Relaxed structures from a DFT study of the gas-phase ligand exchange WF6 + BH3 → WHF5 + BH2F

They can include metastable forms and fragments. Learned potentials proposed many of the starting structures.

The products' complex (1 B, 6 F, 3 H and 1 W atoms, singlet), relaxed in ωB97X-D3(BJ):
11
pbc="F F F"
W 0.181 -0.873 -0.172
F 0.378 -0.849 1.639
F 0.542 -2.638 -0.571
F -1.523 -1.612 -0.013
F -0.279 1.965 1.541
F 2.029 -0.797 -0.409
F -0.147 -0.261 -1.862
B -0.317 1.514 0.278
H 0.808 0.872 -0.006
H -0.586 2.242 -0.632
H -1.087 0.437 0.206

An intermediate (1 B, 6 F, 3 H and 1 W atoms, singlet), relaxed in ωB97X-D3(BJ):
11
pbc="F F F"
W -0.565 -0.33 0.67
F 0.8 -0.412 1.941
F -0.776 1.459 0.955
F -1.427 -0.984 2.152
F -2.286 -0.505 0.016
F -0.512 0.296 -1.332
F -0.031 -1.905 -0.079
B 0.948 0.589 -1.239
H 1.591 -0.207 -1.856
H 1.157 1.765 -1.25
H 1.1 0.235 0.023
